Relaxed crystal structures

HfTi2 (P6/mmm), relaxed in PBEsol:
{"group": "P6/mmm", "cell": {"a": 4.633, "c": 2.949}, "sites": [["Hf", "1a", 0, 0, 0], ["Ti", "2d", "1/3", "2/3", 0.5]]}
